Relaxed structures: AgIn3As2Se2

In AgIn3As2Se2, one As atom in 8 was replaced by S, Sn or Te. All runs used one cell of 32 atoms, in which the atoms and the lattice relaxed.

AgIn3As2Se2 (P-4m2), relaxed in GAM (VASP):
{"group": "P-4m2", "cell": {"a": 4.412, "c": 12.743}, "sites": [["Ag", "1a", 0, 0, 0], ["As", "2g", 0, 0.5, 0.3764], ["In", "1d", 0, 0, 0.5], ["In", "2f", 0.5, 0.5, 0.2536], ["Se", "2g", 0, 0.5, 0.8687]]}

AgIn3As2Se2 (P-4m2), relaxed in HSE06 (our DFT code):
{"group": "P-4m2", "cell": {"a": 4.287, "c": 12.366}, "sites": [["Ag", "1a", 0, 0, 0], ["As", "2g", 0, 0.5, 0.3758], ["In", "1d", 0, 0, 0.5], ["In", "2f", 0.5, 0.5, 0.2522], ["Se", "2g", 0, 0.5, 0.8712]]}

S substituting for As in AgIn3As2Se2 (P-4m2), 1 in 8, relaxed in r2SCAN (our DFT code):
32
Lattice="0 8.5961 0 -8.6089 0 0 4.3045 4.298 12.3024" pbc="T T T"
Ag -4.304 0.018 0.045
Ag -4.304 4.28 0.045
Se -6.492 4.286 1.563
Se -2.117 4.286 1.563
Se -6.492 8.608 1.563
Se -2.117 8.608 1.563
In -6.427 2.149 3.078
In -2.182 2.149 3.078
In -6.441 6.447 3.076
In -2.168 6.447 3.076
S 0 2.149 4.602
As -4.304 6.447 4.615
As 0 6.447 4.577
As -4.304 2.149 4.653
In -4.304 4.313 6.169
In 0 4.317 6.151
In -4.304 8.581 6.169
In 0 8.577 6.151
As -2.142 4.275 7.679
As 2.142 4.275 7.679
As -2.142 8.619 7.679
As 2.142 8.619 7.679
In -2.124 6.447 9.199
In 2.124 6.447 9.199
In -2.136 10.745 9.251
In 2.136 10.745 9.251
Se -4.304 6.447 10.687
Se -4.304 10.745 10.748
Se 0 6.447 10.753
Se 0 10.745 10.795
Ag -4.304 4.325 12.251
Ag -4.304 8.569 12.251

S substituting for As in AgIn3As2Se2 (P-4m2), 1 in 8, relaxed in PBEsol (our DFT code):
32
Lattice="0 8.5823 0 -8.5616 0 0 4.2808 4.2911 12.1253" pbc="T T T"
Ag -4.281 0.019 0.05
Ag -4.281 4.273 0.05
Se -6.458 4.278 1.487
Se -2.103 4.278 1.487
Se -6.458 8.595 1.487
Se -2.103 8.595 1.487
In -6.391 2.146 3.005
In -2.171 2.146 3.005
In -6.405 6.437 2.998
In -2.157 6.437 2.998
S 0 2.146 4.526
As -4.281 6.437 4.539
As 0 6.437 4.496
As -4.281 2.146 4.583
In -4.281 4.308 6.081
In 0 4.306 6.052
In -4.281 8.565 6.081
In 0 8.567 6.052
As -2.127 4.265 7.585
As 2.127 4.265 7.585
As -2.127 8.608 7.585
As 2.127 8.608 7.585
In -2.107 6.437 9.086
In 2.107 6.437 9.086
In -2.122 10.728 9.148
In 2.122 10.728 9.148
Se -4.281 6.437 10.582
Se 0 6.437 10.657
Se -4.281 10.728 10.654
Se 0 10.728 10.707
Ag -4.281 4.319 12.068
Ag -4.281 8.554 12.068

S substituting for As in AgIn3As2Se2 (P-4m2), 1 in 8, relaxed in GAM (VASP):
32
Lattice="0 8.833 0 -8.8478 0 0 4.4239 4.4165 12.7513" pbc="T T T"
Ag -4.424 0.018 0.025
Ag -4.424 4.399 0.025
Se -6.667 4.404 1.684
Se -2.181 4.404 1.684
Se -6.667 8.845 1.684
Se -2.181 8.845 1.684
In -6.607 2.208 3.215
In -2.24 2.208 3.215
In -6.625 6.625 3.228
In -2.223 6.625 3.228
As -4.424 2.208 4.83
S 0 2.208 4.796
As -4.424 6.625 4.796
As 0 6.625 4.767
In -4.424 4.429 6.384
In 0 4.436 6.392
In -4.424 8.821 6.384
In 0 8.813 6.392
As -2.209 4.394 7.943
As 2.209 4.394 7.943
As -2.209 8.856 7.943
As 2.209 8.856 7.943
In -2.189 6.625 9.506
In 2.189 6.625 9.506
In -2.201 11.041 9.552
In 2.201 11.041 9.552
Se -4.424 6.625 11.027
Se 0 6.625 11.078
Se -4.424 11.041 11.083
Se 0 11.041 11.117
Ag -4.424 4.44 12.709
Ag -4.424 8.81 12.709

S substituting for As in AgIn3As2Se2 (P-4m2), 1 in 8, relaxed in r2SCAN+D3(BJ)-ATM (our DFT code):
32
Lattice="0 8.5618 0 -8.5779 0 0 4.289 4.2809 12.2458" pbc="T T T"
Ag -4.289 0.019 0.05
Ag -4.289 4.262 0.05
Se -6.47 4.269 1.55
Se -2.107 4.269 1.55
Se -6.47 8.574 1.55
Se -2.107 8.574 1.55
In -6.404 2.14 3.063
In -2.174 2.14 3.063
In -6.417 6.421 3.058
In -2.16 6.421 3.058
As -4.289 2.14 4.631
S 0 2.14 4.579
As -4.289 6.421 4.592
As 0 6.421 4.553
In -4.289 4.296 6.142
In 0 4.299 6.12
In -4.289 8.547 6.142
In 0 8.544 6.12
As -2.133 4.257 7.645
As 2.133 4.257 7.645
As -2.133 8.586 7.645
As 2.133 8.586 7.645
In -2.114 6.421 9.157
In 2.114 6.421 9.157
In -2.128 10.702 9.213
In 2.128 10.702 9.213
Se -4.289 6.421 10.639
Se 0 6.421 10.709
Se -4.289 10.702 10.705
Se 0 10.702 10.754
Ag -4.289 4.31 12.192
Ag -4.289 8.532 12.192

S substituting for As in AgIn3As2Se2 (P-4m2), 1 in 8, relaxed in HSE06 (our DFT code):
32
Lattice="0 8.5969 0 -8.5998 0 0 4.2999 4.2984 12.3593" pbc="T T T"
Ag -4.3 0.021 0.037
Ag -4.3 4.278 0.037
Se -6.483 4.287 1.595
Se -2.117 4.287 1.595
Se -6.483 8.608 1.595
Se -2.117 8.608 1.595
In -6.419 2.149 3.1
In -2.181 2.149 3.1
In -6.436 6.448 3.102
In -2.164 6.448 3.102
S 0 2.149 4.633
As -4.3 6.448 4.641
As 0 6.448 4.608
As -4.3 2.149 4.68
In -4.3 4.315 6.193
In 0 4.318 6.183
In -4.3 8.581 6.193
In 0 8.577 6.183
As -2.142 4.275 7.709
As 2.142 4.275 7.709
As -2.142 8.621 7.709
As 2.142 8.621 7.709
In -2.125 6.448 9.227
In 2.125 6.448 9.227
In -2.136 10.746 9.285
In 2.136 10.746 9.285
Se -4.3 6.448 10.717
Se 0 6.448 10.774
Se -4.3 10.746 10.781
Se 0 10.746 10.823
Ag -4.3 4.325 12.311
Ag -4.3 8.57 12.311

Sn substituting for As in AgIn3As2Se2 (P-4m2), 1 in 8, relaxed in r2SCAN (our DFT code):
32
Lattice="0 8.6086 0 -8.5639 0 0 4.2819 4.3043 12.4589" pbc="T T T"
Ag 0 4.365 0.065
Ag 0 8.548 0.065
Se -6.362 4.35 1.535
Se -2.202 4.35 1.535
Se -6.362 8.563 1.535
Se -2.202 8.563 1.535
In -6.383 2.152 3.007
In -2.181 2.152 3.007
In -6.419 6.456 3.141
In -2.144 6.456 3.141
As -4.282 2.152 4.653
Sn 0 2.152 4.706
As -4.282 6.456 4.679
As 0 6.456 4.69
In -4.282 4.306 6.215
In -4.282 8.607 6.215
In 0 4.376 6.335
In 0 8.537 6.335
As -2.177 4.351 7.824
As 2.177 4.351 7.824
As -2.177 8.562 7.824
As 2.177 8.562 7.824
In -2.169 10.761 9.284
In 2.169 10.761 9.284
In -2.204 6.456 9.411
In 2.204 6.456 9.411
Se 0 10.761 10.783
Se 0 6.456 10.877
Se -4.282 10.761 10.868
Se -4.282 6.456 11.023
Ag 0 8.648 12.353
Ag 0 12.874 12.353

Sn substituting for As in AgIn3As2Se2 (P-4m2), 1 in 8, relaxed in PBEsol (our DFT code):
32
Lattice="0 8.5806 0 -8.526 0 0 4.263 4.2903 12.3029" pbc="T T T"
Ag 0 4.346 0.061
Ag 0 8.525 0.061
Se -6.338 4.335 1.467
Se -2.188 4.335 1.467
Se -6.338 8.536 1.467
Se -2.188 8.536 1.467
In -6.361 2.145 2.945
In -2.165 2.145 2.945
In -6.393 6.435 3.075
In -2.133 6.435 3.075
As -4.263 2.145 4.577
Sn 0 2.145 4.644
As -4.263 6.435 4.608
As 0 6.435 4.621
In -4.263 4.288 6.133
In -4.263 8.583 6.133
In 0 4.365 6.257
In 0 8.506 6.257
As -2.169 4.337 7.739
As 2.169 4.337 7.739
As -2.169 8.534 7.739
As 2.169 8.534 7.739
In -2.16 10.726 9.194
In 2.16 10.726 9.194
In -2.199 6.435 9.319
In 2.199 6.435 9.319
Se 0 10.726 10.7
Se 0 6.435 10.788
Se -4.263 10.726 10.787
Se -4.263 6.435 10.942
Ag 0 4.258 12.197
Ag 0 8.613 12.197

Sn substituting for As in AgIn3As2Se2 (P-4m2), 1 in 8, relaxed in GAM (VASP):
32
Lattice="0 8.8688 0 -8.8273 0 0 4.4136 4.4344 12.9111" pbc="T T T"
Ag 0 4.48 0.04
Ag 0 8.823 0.04
Se -6.566 4.483 1.645
Se -2.261 4.483 1.645
Se -6.566 8.821 1.645
Se -2.261 8.821 1.645
In -6.561 2.217 3.13
In -2.266 2.217 3.13
In -6.612 6.652 3.281
In -2.215 6.652 3.281
As -4.414 2.217 4.85
Sn 0 2.217 4.885
As -4.414 6.652 4.865
As 0 6.652 4.873
In -4.414 4.442 6.453
In -4.414 8.861 6.453
In 0 4.517 6.575
In 0 8.787 6.575
As -2.239 4.477 8.098
As 2.239 4.477 8.098
As -2.239 8.826 8.098
As 2.239 8.826 8.098
In -2.23 11.086 9.609
In 2.23 11.086 9.609
In -2.258 6.652 9.718
In 2.258 6.652 9.718
Se 0 11.086 11.133
Se 0 6.652 11.222
Se -4.414 11.086 11.204
Se -4.414 6.652 11.333
Ag 0 8.911 12.815
Ag 0 13.261 12.815

Sn substituting for As in AgIn3As2Se2 (P-4m2), 1 in 8, relaxed in r2SCAN+D3(BJ)-ATM (our DFT code):
32
Lattice="0 8.5786 0 -8.5261 0 0 4.263 4.2893 12.4036" pbc="T T T"
Ag 0 4.354 0.069
Ag 0 8.514 0.069
Se -6.331 4.335 1.525
Se -2.195 4.335 1.525
Se -6.331 8.532 1.525
Se -2.195 8.532 1.525
In -6.357 2.145 2.991
In -2.169 2.145 2.991
In -6.392 6.434 3.126
In -2.134 6.434 3.126
As -4.263 2.145 4.63
Sn 0 2.145 4.687
As -4.263 6.434 4.657
As 0 6.434 4.669
In -4.263 4.29 6.186
In -4.263 8.578 6.186
In 0 4.361 6.305
In 0 8.507 6.305
As -2.168 4.338 7.791
As 2.168 4.338 7.791
As -2.168 8.53 7.791
As 2.168 8.53 7.791
In -2.161 10.723 9.241
In 2.161 10.723 9.241
In -2.198 6.434 9.374
In 2.198 6.434 9.374
Se 0 10.723 10.735
Se 0 6.434 10.833
Se -4.263 10.723 10.824
Se -4.263 6.434 10.988
Ag 0 8.618 12.293
Ag 0 12.828 12.293

Sn substituting for As in AgIn3As2Se2 (P-4m2), 1 in 8, relaxed in HSE06 (our DFT code):
32
Lattice="0 8.6079 0 -8.5407 0 0 4.2704 4.304 12.5069" pbc="T T T"
Ag 0 4.364 0.049
Ag 0 8.548 0.049
Se -6.35 4.349 1.575
Se -2.191 4.349 1.575
Se -6.35 8.562 1.575
Se -2.191 8.562 1.575
In -6.377 2.152 3.035
In -2.164 2.152 3.035
In -6.405 6.456 3.168
In -2.136 6.456 3.168
As -4.27 2.152 4.687
As -4.27 6.456 4.707
As 0 6.456 4.72
Sn 0 2.152 4.761
In -4.27 4.308 6.243
In -4.27 8.604 6.243
In 0 4.381 6.348
In 0 8.53 6.348
As -2.169 4.351 7.847
As 2.169 4.351 7.847
As -2.169 8.561 7.847
As 2.169 8.561 7.847
In -2.159 10.76 9.301
In 2.159 10.76 9.301
In -2.196 6.456 9.427
In 2.196 6.456 9.427
Se 0 10.76 10.801
Se 0 6.456 10.893
Se -4.27 10.76 10.874
Se -4.27 6.456 11.031
Ag 0 8.648 12.403
Ag 0 12.872 12.403

Te substituting for As in AgIn3As2Se2 (P-4m2), 1 in 8, relaxed in r2SCAN (our DFT code):
32
Lattice="0 8.6858 0 -8.6676 0 0 4.3338 4.3429 12.3393" pbc="T T T"
Se -6.501 4.378 1.523
Se -2.166 4.378 1.523
Se -6.501 8.651 1.523
Se -2.166 8.651 1.523
In -6.319 2.171 2.925
In -2.348 2.171 2.925
In -6.48 6.514 3.089
In -2.188 6.514 3.089
Te 0 2.171 4.628
As -4.334 6.514 4.625
As 0 6.514 4.604
As -4.334 2.171 4.654
In -4.334 4.367 6.167
In -4.334 8.661 6.167
In 0 4.514 6.321
In 0 8.515 6.321
As -2.201 4.355 7.749
As 2.201 4.355 7.749
As -2.201 8.674 7.749
As 2.201 8.674 7.749
In -2.182 6.514 9.297
In 2.182 6.514 9.297
In -2.161 10.857 9.258
In 2.161 10.857 9.258
Se -4.334 6.514 10.821
Se 0 6.514 10.796
Se -4.334 10.857 10.766
Se 0 10.857 10.77
Ag 0 4.331 12.309
Ag -4.334 8.705 12.311
Ag 0 8.697 12.309
Ag -4.334 13.009 12.311

Te substituting for As in AgIn3As2Se2 (P-4m2), 1 in 8, relaxed in PBEsol (our DFT code):
32
Lattice="0 8.6802 0 -8.6062 0 0 4.3031 4.3401 12.1647" pbc="T T T"
Se -6.459 4.376 1.45
Se -2.147 4.376 1.45
Se -6.459 8.644 1.45
Se -2.147 8.644 1.45
In -6.279 2.17 2.852
In -2.327 2.17 2.852
In -6.433 6.51 3.009
In -2.174 6.51 3.009
As 0 6.51 4.524
As -4.303 2.17 4.585
Te 0 2.17 4.558
As -4.303 6.51 4.551
In -4.303 4.364 6.075
In -4.303 8.656 6.075
In 0 4.507 6.224
In 0 8.513 6.224
As -2.187 4.351 7.659
As 2.187 4.351 7.659
As -2.187 8.67 7.659
As 2.187 8.67 7.659
In -2.164 6.51 9.186
In 2.164 6.51 9.186
In -2.143 10.85 9.151
In 2.143 10.85 9.151
Se -4.303 6.51 10.723
Se 0 6.51 10.703
Se -4.303 10.85 10.671
Se 0 10.85 10.682
Ag 0 4.332 12.139
Ag -4.303 8.696 12.13
Ag 0 8.689 12.139
Ag -4.303 13.004 12.13

Te substituting for As in AgIn3As2Se2 (P-4m2), 1 in 8, relaxed in GAM (VASP):
32
Lattice="0 8.9358 0 -8.9079 0 0 4.4539 4.4679 12.8033" pbc="T T T"
Se -6.678 4.493 1.648
Se -2.23 4.493 1.648
Se -6.678 8.91 1.648
Se -2.23 8.91 1.648
In -6.503 2.234 3.076
In -2.405 2.234 3.076
In -6.661 6.702 3.24
In -2.247 6.702 3.24
As -4.454 2.234 4.835
Te 0 2.234 4.817
As -4.454 6.702 4.816
As 0 6.702 4.804
In -4.454 4.491 6.396
In -4.454 8.912 6.396
In 0 4.635 6.554
In 0 8.769 6.554
As -2.26 4.477 8.023
As 2.26 4.477 8.023
As -2.26 8.926 8.023
As 2.26 8.926 8.023
In -2.242 6.702 9.605
In 2.242 6.702 9.605
In -2.224 11.17 9.577
In 2.224 11.17 9.577
Se 0 6.702 11.135
Se -4.454 11.17 11.121
Se 0 11.17 11.116
Se -4.454 6.702 11.158
Ag -4.454 4.458 12.776
Ag 0 4.454 12.763
Ag -4.454 8.945 12.776
Ag 0 8.949 12.763

Te substituting for As in AgIn3As2Se2 (P-4m2), 1 in 8, relaxed in r2SCAN+D3(BJ)-ATM (our DFT code):
32
Lattice="0 8.6613 0 -8.628 0 0 4.314 4.3306 12.278" pbc="T T T"
Se -6.473 4.367 1.511
Se -2.155 4.367 1.511
Se -6.473 8.625 1.511
Se -2.155 8.625 1.511
In -6.29 2.165 2.904
In -2.338 2.165 2.904
In -6.45 6.496 3.069
In -2.178 6.496 3.069
As -4.314 2.165 4.633
Te 0 2.165 4.603
As -4.314 6.496 4.602
As 0 6.496 4.579
In -4.314 4.355 6.136
In -4.314 8.637 6.136
In 0 4.5 6.288
In 0 8.492 6.288
As -2.191 4.343 7.714
As 2.191 4.343 7.714
As -2.191 8.649 7.714
As 2.191 8.649 7.714
In -2.15 10.827 9.213
In 2.15 10.827 9.213
In -2.171 6.496 9.254
In 2.171 6.496 9.254
Se -4.314 10.827 10.717
Se 0 10.827 10.724
Se -4.314 6.496 10.775
Se 0 6.496 10.751
Ag -4.314 8.681 12.248
Ag 0 8.673 12.249
Ag -4.314 12.972 12.248
Ag 0 12.98 12.249

Te substituting for As in AgIn3As2Se2 (P-4m2), 1 in 8, relaxed in HSE06 (our DFT code):
32
Lattice="0 8.7001 0 -8.643 0 0 4.3215 4.35 12.4025" pbc="T T T"
Se -6.483 4.381 1.562
Se -2.16 4.381 1.562
Se -6.483 8.669 1.562
Se -2.16 8.669 1.562
In -6.306 2.175 2.955
In -2.337 2.175 2.955
In -6.46 6.525 3.111
In -2.183 6.525 3.111
As 0 6.525 4.634
As -4.321 2.175 4.689
Te 0 2.175 4.664
As -4.321 6.525 4.66
In -4.321 4.374 6.196
In -4.321 8.676 6.196
In 0 4.519 6.344
In 0 8.531 6.344
As -2.193 4.36 7.784
As 2.193 4.36 7.784
As -2.193 8.69 7.784
As 2.193 8.69 7.784
In -2.176 6.525 9.324
In 2.176 6.525 9.324
In -2.157 10.875 9.292
In 2.157 10.875 9.292
Se 0 6.525 10.825
Se -4.321 10.875 10.804
Se 0 10.875 10.804
Se -4.321 6.525 10.852
Ag 0 4.339 12.369
Ag -4.321 8.715 12.372
Ag 0 8.711 12.369
Ag -4.321 13.035 12.372
